Relaxed structures from a DFT study of these cases, among others:
- the reaction Al(OCH3)2* + F* + CH3OH(g) → Al(OCH3)3* + HF(g) at a top Al atom (originally bonded to 4 F and 2 O) on amorphous AlOF
- the reaction Al(OCH3)3* → Al vacancy + Al(OCH3)3(g) at a top Al atom (originally bonded to 4 F and 2 O) on amorphous AlOF
- the reaction Al* + 3 F* → Al vacancy + AlF3(g) at a top Al atom (originally bonded to 4 F and 2 O) on amorphous AlOF
- the reaction Al* + 3 F* + 3 CH3OH(g) → Al vacancy + Al(OCH3)3(g) + 3 HF(g) at a top Al atom (originally bonded to 4 F and 2 O) on amorphous AlOF
- the vacancy left by removing a top Al atom (originally bonded to 4 F and 2 O) and 3 F on amorphous AlOF
- gaseous Al(OCH3)3
- the reaction Al(OCH3)2* + F* + Si(CH3)3(OCH3)(g) → Al(OCH3)3* + SiF(CH3)3(g) at a top Al atom (originally bonded to 4 F and 2 O) on amorphous AlOF
- the reaction Al* + 3 F* + 3 Si(CH3)3(OCH3)(g) → Al vacancy + Al(OCH3)3(g) + 3 SiF(CH3)3(g) at a top Al atom (originally bonded to 4 F and 2 O) on amorphous AlOF

They can include metastable forms and reference structures, such as a clean host or a free molecule. Learned potentials proposed many of the starting structures, and made any amorphous part.

A slab (Al36C3F33H9O39), relaxed in r2SCAN+rVV10 with the first 50 atoms held:
120
Lattice="11.8 0 0 0 11.8 0 0 0 30" pbc="T T F"
F 10.697 7.894 6
F 9.956 0.698 6.312
F 0.081 10.541 6.388
F 7.578 2.884 6.626
F 10.168 3.12 6.922
Al 11.182 9.065 7.038
F 0.736 4.896 7.112
F 4.406 11.67 7.09
F 0.494 1.266 7.216
F 5.581 4.692 7.21
Al 8.903 1.732 7.39
Al 10.992 11.716 7.613
F 3.149 5.864 7.743
O 7.801 0.434 7.751
O 10.007 10.14 7.834
Al 11.315 3.894 7.93
F 7.989 8.231 7.868
F 2.638 10.022 7.952
Al 6.657 3.512 8.078
O 0.449 8.503 8.326
O 5.63 2.116 8.474
Al 1.987 4.706 8.517
Al 3.735 11.307 8.586
O 10.121 1.186 8.706
Al 4.669 5.369 8.722
Al 6.506 0.613 8.793
F 8.25 3.054 8.789
O 0.904 3.211 8.783
F 10.396 4.955 8.819
Al 1.187 1.349 8.881
O 0.516 11.398 8.9
O 2.969 1.115 9.017
O 3.532 3.892 8.958
O 5.281 7.063 9.12
Al 8.951 9.459 9.069
Al 6.886 7.761 9.151
Al 1.305 9.852 9.228
F 1.041 6.029 9.378
O 5.343 11.234 9.398
Al 4.187 2.355 9.492
O 6.14 4.533 9.494
Al 11.675 7.544 9.806
O 9.956 8.141 9.762
O 7.263 9.385 9.835
O 7.86 6.577 10.014
F 2.766 10.49 10.148
Al 9.255 0.782 10.188
F 3.42 5.972 10.242
F 9.342 10.8 10.253
O 7.462 0.971 10.381
F 0.799 1.448 10.613
O 0.714 8.91 10.69
Al 6.99 5.275 10.912
Al 4.425 7.27 10.86
Al 6.032 10.315 10.92
Al 9.254 7.073 11.05
O 4.917 8.95 11.025
O 4.938 2.069 11.078
O 10.972 6.395 11.16
Al 6.685 2.159 11.476
F 2.427 3.489 11.508
O 10.021 1.283 11.609
F 0 3.519 11.702
O 5.59 6.138 11.681
O 7.475 3.705 11.754
O 4.68 11.196 12.012
F 2.66 1.151 12.149
Al 1.151 2.19 12.147
O 3.089 7.85 12.056
Al 3.601 9.685 12.1
Al 11.612 5.186 12.227
O 8.221 5.949 12.328
Al 0.482 9.431 12.343
O 9.065 8.26 12.358
O 7.106 10.074 12.502
Al 4.523 1.082 12.62
O 10.782 10.31 12.701
O 1.978 10.319 12.757
Al 10.576 0.291 12.875
O 1.399 5.47 12.911
Al 8.906 9.948 13.018
O 6.357 1.371 13.053
Al 2.84 4.24 13.091
O 0.431 0.896 13.208
F 10.263 4.649 13.193
F 0.608 7.946 13.218
Al 8.266 4.434 13.327
F 4.083 2.976 13.371
Al 5.478 6.098 13.426
Al 2.329 6.953 13.382
O 3.772 5.661 13.615
Al 8.208 7.306 13.622
F 1.627 3.063 13.722
F 4.392 9.328 13.727
O 8.986 11.716 13.695
Al 6.13 9.384 13.84
Al 1.866 11.732 13.836
O 6.413 7.591 13.864
O 8.582 2.797 14.145
O 6.519 4.775 14.059
F 3.546 0.499 14.151
Al 7.713 1.1 14.156
F 8.559 8.948 14.535
H 10.613 2.578 14.629
O 8.762 6.029 14.73
F 2.402 7.503 14.95
C 9.655 2.737 15.127
F 6.363 10.341 15.164
F 1.329 11.282 15.332
H 6.083 3.216 15.375
C 6.212 4.296 15.392
H 10.628 5.814 15.62
H 9.703 3.671 15.683
H 5.289 4.759 15.746
F 7.283 1.076 15.752
H 9.451 1.931 15.832
C 9.627 6.191 15.851
H 7.025 4.566 16.067
H 9.712 7.245 16.12
H 9.233 5.65 16.715

A slab (Al36C3F33H9O39), relaxed in r2SCAN+rVV10 with the first 50 atoms held:
120
Lattice="11.8 0 0 0 11.8 0 0 0 30" pbc="T T F"
F 10.697 7.894 6
F 9.956 0.698 6.312
F 0.081 10.541 6.388
F 7.578 2.884 6.626
F 10.168 3.12 6.922
Al 11.182 9.065 7.038
F 0.736 4.896 7.112
F 4.406 11.67 7.09
F 0.494 1.266 7.216
F 5.581 4.692 7.21
Al 8.903 1.732 7.39
Al 10.992 11.716 7.613
F 3.149 5.864 7.743
O 7.801 0.434 7.751
O 10.007 10.14 7.834
Al 11.315 3.894 7.93
F 7.989 8.231 7.868
F 2.638 10.022 7.952
Al 6.657 3.512 8.078
O 0.449 8.503 8.326
O 5.63 2.116 8.474
Al 1.987 4.706 8.517
Al 3.735 11.307 8.586
O 10.121 1.186 8.706
Al 4.669 5.369 8.722
Al 6.506 0.613 8.793
F 8.25 3.054 8.789
O 0.904 3.211 8.783
F 10.396 4.955 8.819
Al 1.187 1.349 8.881
O 0.516 11.398 8.9
O 2.969 1.115 9.017
O 3.532 3.892 8.958
O 5.281 7.063 9.12
Al 8.951 9.459 9.069
Al 6.886 7.761 9.151
Al 1.305 9.852 9.228
F 1.041 6.029 9.378
O 5.343 11.234 9.398
Al 4.187 2.355 9.492
O 6.14 4.533 9.494
Al 11.675 7.544 9.806
O 9.956 8.141 9.762
O 7.263 9.385 9.835
O 7.86 6.577 10.014
F 2.766 10.49 10.148
Al 9.255 0.782 10.188
F 3.42 5.972 10.242
F 9.342 10.8 10.253
O 7.462 0.971 10.381
F 0.798 1.453 10.615
O 0.726 8.902 10.694
Al 6.984 5.265 10.913
Al 4.43 7.269 10.866
Al 6.025 10.318 10.884
O 4.922 8.947 11.03
O 4.936 2.058 11.08
Al 9.262 7.058 11.054
O 10.979 6.394 11.155
Al 6.683 2.123 11.514
F 2.416 3.488 11.515
O 10.024 1.275 11.607
F 11.788 3.525 11.715
O 5.587 6.131 11.685
O 7.446 3.686 11.751
O 4.681 11.191 12.006
O 3.136 7.853 12.119
F 2.643 1.145 12.163
Al 1.13 2.191 12.158
Al 11.613 5.194 12.24
Al 3.646 9.677 12.159
O 8.217 5.919 12.332
Al 0.505 9.436 12.344
O 9.114 8.219 12.416
O 7.167 10.078 12.367
Al 4.5 1.075 12.615
O 10.795 10.321 12.678
O 2.003 10.31 12.783
Al 10.553 0.312 12.901
O 1.402 5.478 12.923
Al 8.941 9.948 12.923
O 6.31 1.334 13.077
Al 2.834 4.235 13.097
O 0.419 0.894 13.224
F 10.267 4.697 13.21
F 0.624 7.954 13.229
Al 8.235 4.364 13.314
F 4.072 2.97 13.372
Al 5.463 6.113 13.43
Al 2.338 6.949 13.415
O 3.766 5.652 13.636
Al 8.182 7.261 13.613
F 1.616 3.064 13.728
O 8.97 11.664 13.696
O 6.402 7.621 13.84
F 4.534 9.402 13.79
Al 6.287 9.452 13.781
Al 1.858 11.736 13.846
O 8.56 2.784 14.135
O 6.523 4.811 14.075
F 3.539 0.492 14.159
Al 7.515 0.778 14.257
F 8.292 9.073 14.476
F 6.498 10.909 14.716
O 8.758 6.098 14.789
F 2.434 7.531 14.97
H 10.314 3.446 15.066
C 9.471 2.781 15.251
F 1.327 11.277 15.342
H 9.858 1.771 15.414
C 6.237 4.364 15.426
H 6.436 3.298 15.504
H 10.699 5.975 15.521
H 5.186 4.55 15.653
C 9.691 6.25 15.849
F 7.34 1.182 15.861
H 6.868 4.916 16.125
H 8.959 3.075 16.169
H 9.715 7.283 16.203
H 9.411 5.606 16.685

A slab (Al36C3F33H9O39), relaxed in r2SCAN+rVV10 with the first 50 atoms held:
120
Lattice="11.8 0 0 0 11.8 0 0 0 30" pbc="T T F"
F 10.697 7.894 6
F 9.956 0.698 6.312
F 0.081 10.541 6.388
F 7.578 2.884 6.626
F 10.168 3.12 6.922
Al 11.182 9.065 7.038
F 0.736 4.896 7.112
F 4.406 11.67 7.09
F 0.494 1.266 7.216
F 5.581 4.692 7.21
Al 8.903 1.732 7.39
Al 10.992 11.716 7.613
F 3.149 5.864 7.743
O 7.801 0.434 7.751
O 10.007 10.14 7.834
Al 11.315 3.894 7.93
F 7.989 8.231 7.868
F 2.638 10.022 7.952
Al 6.657 3.512 8.078
O 0.449 8.503 8.326
O 5.63 2.116 8.474
Al 1.987 4.706 8.517
Al 3.735 11.307 8.586
O 10.121 1.186 8.706
Al 4.669 5.369 8.722
Al 6.506 0.613 8.793
F 8.25 3.054 8.789
O 0.904 3.211 8.783
F 10.396 4.955 8.819
Al 1.187 1.349 8.881
O 0.516 11.398 8.9
O 2.969 1.115 9.017
O 3.532 3.892 8.958
O 5.281 7.063 9.12
Al 8.951 9.459 9.069
Al 6.886 7.761 9.151
Al 1.305 9.852 9.228
F 1.041 6.029 9.378
O 5.343 11.234 9.398
Al 4.187 2.355 9.492
O 6.14 4.533 9.494
Al 11.675 7.544 9.806
O 9.956 8.141 9.762
O 7.263 9.385 9.835
O 7.86 6.577 10.014
F 2.766 10.49 10.148
Al 9.255 0.782 10.188
F 3.42 5.972 10.242
F 9.342 10.8 10.253
O 7.462 0.971 10.381
F 0.798 1.453 10.615
O 0.726 8.902 10.694
Al 6.984 5.265 10.913
Al 4.43 7.269 10.867
Al 6.025 10.318 10.885
O 4.922 8.947 11.03
O 4.936 2.058 11.08
Al 9.262 7.058 11.054
O 10.979 6.393 11.155
Al 6.683 2.124 11.514
F 2.416 3.49 11.515
O 10.025 1.274 11.607
F 11.789 3.524 11.714
O 5.587 6.133 11.686
O 7.446 3.687 11.75
O 4.681 11.191 12.007
O 3.136 7.853 12.12
F 2.646 1.147 12.158
Al 1.133 2.19 12.157
Al 11.612 5.193 12.239
Al 3.646 9.677 12.159
O 8.217 5.919 12.332
Al 0.505 9.436 12.344
O 9.114 8.219 12.416
O 7.168 10.077 12.368
Al 4.5 1.075 12.615
O 10.795 10.321 12.678
O 2.003 10.31 12.783
Al 10.554 0.312 12.901
O 1.401 5.478 12.924
Al 8.941 9.949 12.925
O 6.31 1.335 13.077
Al 2.834 4.236 13.098
O 0.42 0.894 13.223
F 10.266 4.691 13.208
F 0.624 7.954 13.229
Al 8.233 4.363 13.315
F 4.072 2.972 13.372
Al 5.463 6.114 13.431
Al 2.337 6.95 13.415
O 3.766 5.653 13.636
Al 8.183 7.261 13.614
F 1.617 3.064 13.728
O 8.97 11.665 13.696
O 6.403 7.622 13.841
F 4.534 9.402 13.791
Al 6.287 9.454 13.782
Al 1.856 11.733 13.849
O 8.557 2.776 14.133
O 6.521 4.809 14.075
F 3.535 0.494 14.158
Al 7.52 0.791 14.256
F 8.296 9.071 14.479
F 6.501 10.91 14.715
O 8.758 6.092 14.785
H 10.339 3.404 15.034
F 2.432 7.531 14.971
C 9.48 2.766 15.24
F 1.323 11.274 15.344
H 9.839 1.749 15.417
C 6.234 4.362 15.424
H 6.432 3.295 15.502
H 10.684 5.93 15.544
H 5.183 4.549 15.651
F 7.338 1.185 15.863
C 9.679 6.236 15.855
H 6.864 4.913 16.125
H 8.986 3.091 16.157
H 9.725 7.273 16.196
H 9.373 5.61 16.696

A slab (Al36C3F33H9O39), relaxed in r2SCAN+rVV10 with the first 50 atoms held:
120
Lattice="11.8 0 0 0 11.8 0 0 0 30" pbc="T T F"
F 10.697 7.894 6
F 9.956 0.698 6.312
F 0.081 10.541 6.388
F 7.578 2.884 6.626
F 10.168 3.12 6.922
Al 11.182 9.065 7.038
F 0.736 4.896 7.112
F 4.406 11.67 7.09
F 0.494 1.266 7.216
F 5.581 4.692 7.21
Al 8.903 1.732 7.39
Al 10.992 11.716 7.613
F 3.149 5.864 7.743
O 7.801 0.434 7.751
O 10.007 10.14 7.834
Al 11.315 3.894 7.93
F 7.989 8.231 7.868
F 2.638 10.022 7.952
Al 6.657 3.512 8.078
O 0.449 8.503 8.326
O 5.63 2.116 8.474
Al 1.987 4.706 8.517
Al 3.735 11.307 8.586
O 10.121 1.186 8.706
Al 4.669 5.369 8.722
Al 6.506 0.613 8.793
F 8.25 3.054 8.789
O 0.904 3.211 8.783
F 10.396 4.955 8.819
Al 1.187 1.349 8.881
O 0.516 11.398 8.9
O 2.969 1.115 9.017
O 3.532 3.892 8.958
O 5.281 7.063 9.12
Al 8.951 9.459 9.069
Al 6.886 7.761 9.151
Al 1.305 9.852 9.228
F 1.041 6.029 9.378
O 5.343 11.234 9.398
Al 4.187 2.355 9.492
O 6.14 4.533 9.494
Al 11.675 7.544 9.806
O 9.956 8.141 9.762
O 7.263 9.385 9.835
O 7.86 6.577 10.014
F 2.766 10.49 10.148
Al 9.255 0.782 10.188
F 3.42 5.972 10.242
F 9.342 10.8 10.253
O 7.462 0.971 10.381
F 0.782 1.411 10.601
O 0.751 8.879 10.709
Al 7.015 5.249 10.908
Al 4.472 7.222 10.927
Al 6.004 10.328 10.857
O 4.937 2.047 11.079
Al 9.242 7.089 11.074
O 5.026 8.888 11.139
O 10.955 6.393 11.174
Al 6.691 2.158 11.463
F 2.383 3.382 11.508
O 10.035 1.218 11.629
F 11.767 3.468 11.711
O 7.525 3.679 11.729
O 5.568 6.003 11.701
O 4.749 11.155 12.033
Al 1.098 2.103 12.148
F 7.351 10.432 12.142
F 2.638 1.055 12.192
Al 11.582 5.149 12.213
O 8.175 5.937 12.33
O 3.257 7.782 12.254
O 8.982 8.253 12.405
Al 0.57 9.381 12.383
Al 3.816 9.59 12.36
Al 4.554 1.047 12.627
O 10.826 10.202 12.764
Al 10.591 0.174 12.861
O 1.372 5.4 12.903
O 2.105 10.214 12.86
O 6.39 1.365 13.036
Al 2.759 4.117 13.093
Al 8.826 9.901 13.132
O 0.437 0.784 13.192
F 10.225 4.618 13.172
F 0.7 7.875 13.236
Al 8.269 4.416 13.346
F 4.03 2.856 13.363
Al 5.401 5.79 13.432
Al 2.347 6.843 13.453
Al 8.031 7.292 13.624
F 1.557 2.967 13.734
O 3.704 5.468 13.664
O 9.012 11.664 13.72
Al 1.933 11.704 13.83
O 6.478 4.477 14.028
F 4.769 9.436 13.967
Al 7.763 1.097 14.109
O 6.228 7.186 14.069
F 3.635 0.438 14.157
O 8.623 2.757 14.169
O 7.846 9.034 14.404
H 10.658 2.432 14.572
O 8.673 5.966 14.684
Al 6.143 8.77 14.843
F 2.461 7.386 15.021
C 9.736 2.678 15.102
H 5.227 3.62 15.446
C 6.182 4.143 15.407
F 1.426 11.36 15.366
H 9.871 3.635 15.601
F 7.23 0.82 15.653
H 6.952 3.479 15.796
H 9.522 1.918 15.855
H 6.139 5.05 16.016
C 9.029 6.078 16.061
H 10.113 6 16.18
F 5.809 8.869 16.443
H 8.707 7.042 16.462
H 8.549 5.29 16.646

A slab (Al36C3F33H9O39), relaxed in r2SCAN+rVV10 with the first 50 atoms held:
120
Lattice="11.8 0 0 0 11.8 0 0 0 30" pbc="T T F"
F 10.697 7.894 6
F 9.956 0.698 6.312
F 0.081 10.541 6.388
F 7.578 2.884 6.626
F 10.168 3.12 6.922
Al 11.182 9.065 7.038
F 0.736 4.896 7.112
F 4.406 11.67 7.09
F 0.494 1.266 7.216
F 5.581 4.692 7.21
Al 8.903 1.732 7.39
Al 10.992 11.716 7.613
F 3.149 5.864 7.743
O 7.801 0.434 7.751
O 10.007 10.14 7.834
Al 11.315 3.894 7.93
F 7.989 8.231 7.868
F 2.638 10.022 7.952
Al 6.657 3.512 8.078
O 0.449 8.503 8.326
O 5.63 2.116 8.474
Al 1.987 4.706 8.517
Al 3.735 11.307 8.586
O 10.121 1.186 8.706
Al 4.669 5.369 8.722
Al 6.506 0.613 8.793
F 8.25 3.054 8.789
O 0.904 3.211 8.783
F 10.396 4.955 8.819
Al 1.187 1.349 8.881
O 0.516 11.398 8.9
O 2.969 1.115 9.017
O 3.532 3.892 8.958
O 5.281 7.063 9.12
Al 8.951 9.459 9.069
Al 6.886 7.761 9.151
Al 1.305 9.852 9.228
F 1.041 6.029 9.378
O 5.343 11.234 9.398
Al 4.187 2.355 9.492
O 6.14 4.533 9.494
Al 11.675 7.544 9.806
O 9.956 8.141 9.762
O 7.263 9.385 9.835
O 7.86 6.577 10.014
F 2.766 10.49 10.148
Al 9.255 0.782 10.188
F 3.42 5.972 10.242
F 9.342 10.8 10.253
O 7.462 0.971 10.381
F 0.782 1.411 10.601
O 0.751 8.879 10.708
Al 7.015 5.249 10.908
Al 4.472 7.222 10.927
Al 6.004 10.328 10.857
O 4.937 2.047 11.079
Al 9.242 7.089 11.074
O 5.026 8.888 11.139
O 10.956 6.393 11.174
Al 6.691 2.158 11.463
F 2.383 3.382 11.509
O 10.036 1.218 11.629
F 11.767 3.468 11.711
O 7.525 3.679 11.73
O 5.568 6.003 11.701
O 4.749 11.155 12.033
Al 1.098 2.103 12.148
F 7.351 10.432 12.142
F 2.638 1.055 12.192
Al 11.582 5.149 12.213
O 8.175 5.937 12.329
O 3.257 7.783 12.254
O 8.982 8.253 12.405
Al 0.57 9.381 12.383
Al 3.816 9.59 12.36
Al 4.554 1.047 12.627
O 10.826 10.202 12.764
Al 10.591 0.174 12.861
O 1.372 5.4 12.903
O 2.105 10.214 12.86
O 6.39 1.365 13.036
Al 2.759 4.117 13.093
Al 8.826 9.901 13.132
O 0.437 0.784 13.192
F 10.226 4.618 13.173
F 0.7 7.875 13.236
Al 8.269 4.417 13.347
F 4.03 2.856 13.363
Al 5.4 5.79 13.431
Al 2.347 6.842 13.453
Al 8.03 7.291 13.624
F 1.557 2.967 13.734
O 3.704 5.468 13.664
O 9.012 11.664 13.72
Al 1.933 11.704 13.83
O 6.477 4.477 14.029
F 4.769 9.436 13.967
Al 7.763 1.097 14.109
O 6.228 7.186 14.069
F 3.636 0.437 14.157
O 8.623 2.757 14.169
O 7.846 9.034 14.404
H 10.657 2.427 14.573
O 8.671 5.964 14.683
Al 6.144 8.77 14.843
F 2.459 7.386 15.021
C 9.735 2.677 15.102
C 6.183 4.144 15.408
F 1.426 11.36 15.366
H 5.219 3.639 15.452
H 9.874 3.636 15.598
F 7.23 0.821 15.653
H 6.943 3.466 15.791
H 9.52 1.92 15.858
H 6.16 5.051 16.02
C 9.03 6.075 16.06
H 10.115 6.002 16.176
F 5.81 8.868 16.443
H 8.704 7.037 16.463
H 8.556 5.284 16.644

A slab (Al36C3F33H9O39), relaxed in r2SCAN+rVV10 with the first 50 atoms held:
120
Lattice="11.8 0 0 0 11.8 0 0 0 30" pbc="T T F"
F 10.697 7.894 6
F 9.956 0.698 6.312
F 0.081 10.541 6.388
F 7.578 2.884 6.626
F 10.168 3.12 6.922
Al 11.182 9.065 7.038
F 0.736 4.896 7.112
F 4.406 11.67 7.09
F 0.494 1.266 7.216
F 5.581 4.692 7.21
Al 8.903 1.732 7.39
Al 10.992 11.716 7.613
F 3.149 5.864 7.743
O 7.801 0.434 7.751
O 10.007 10.14 7.834
Al 11.315 3.894 7.93
F 7.989 8.231 7.868
F 2.638 10.022 7.952
Al 6.657 3.512 8.078
O 0.449 8.503 8.326
O 5.63 2.116 8.474
Al 1.987 4.706 8.517
Al 3.735 11.307 8.586
O 10.121 1.186 8.706
Al 4.669 5.369 8.722
Al 6.506 0.613 8.793
F 8.25 3.054 8.789
O 0.904 3.211 8.783
F 10.396 4.955 8.819
Al 1.187 1.349 8.881
O 0.516 11.398 8.9
O 2.969 1.115 9.017
O 3.532 3.892 8.958
O 5.281 7.063 9.12
Al 8.951 9.459 9.069
Al 6.886 7.761 9.151
Al 1.305 9.852 9.228
F 1.041 6.029 9.378
O 5.343 11.234 9.398
Al 4.187 2.355 9.492
O 6.14 4.533 9.494
Al 11.675 7.544 9.806
O 9.956 8.141 9.762
O 7.263 9.385 9.835
O 7.86 6.577 10.014
F 2.766 10.49 10.148
Al 9.255 0.782 10.188
F 3.42 5.972 10.242
F 9.342 10.8 10.253
O 7.462 0.971 10.381
F 0.785 1.415 10.602
O 0.752 8.878 10.708
Al 7.014 5.249 10.908
Al 4.473 7.222 10.928
Al 6.005 10.328 10.857
O 4.937 2.05 11.078
Al 9.241 7.088 11.074
O 5.027 8.888 11.14
O 10.955 6.392 11.176
Al 6.691 2.159 11.461
F 2.386 3.389 11.514
O 10.038 1.219 11.627
F 11.769 3.469 11.717
O 7.533 3.676 11.723
O 5.566 6.001 11.702
O 4.749 11.156 12.032
Al 1.104 2.106 12.15
F 7.352 10.433 12.141
F 2.643 1.06 12.188
Al 11.585 5.15 12.217
O 8.17 5.936 12.33
O 3.257 7.784 12.255
O 8.983 8.253 12.405
Al 0.572 9.381 12.383
Al 3.818 9.591 12.361
Al 4.552 1.049 12.625
O 10.829 10.203 12.762
Al 10.595 0.175 12.858
O 1.372 5.401 12.912
O 2.105 10.215 12.86
O 6.389 1.368 13.034
Al 2.764 4.118 13.102
Al 8.83 9.902 13.131
O 0.441 0.786 13.192
F 10.229 4.617 13.184
F 0.699 7.876 13.236
Al 8.275 4.412 13.337
F 4.037 2.861 13.369
Al 5.404 5.797 13.435
Al 2.349 6.845 13.456
Al 8.029 7.296 13.626
F 1.561 2.967 13.738
O 3.707 5.474 13.669
O 9.017 11.665 13.716
Al 1.931 11.701 13.835
O 6.49 4.495 14.021
F 4.769 9.441 13.967
Al 7.762 1.089 14.105
O 6.227 7.199 14.063
F 3.63 0.439 14.157
O 8.607 2.754 14.178
O 7.851 9.04 14.405
H 10.636 2.427 14.613
O 8.682 5.983 14.689
Al 6.147 8.78 14.844
F 2.457 7.392 15.023
C 9.705 2.672 15.128
H 6.058 3.005 15.413
C 6.213 4.082 15.38
F 1.419 11.35 15.367
F 7.21 0.779 15.637
H 9.831 3.627 15.631
H 5.31 4.579 15.745
H 10.414 5.891 15.836
H 9.48 1.911 15.877
C 9.353 6.143 15.935
H 7.044 4.361 16.026
H 9.279 7.177 16.278
F 5.804 8.887 16.441
H 8.905 5.502 16.699
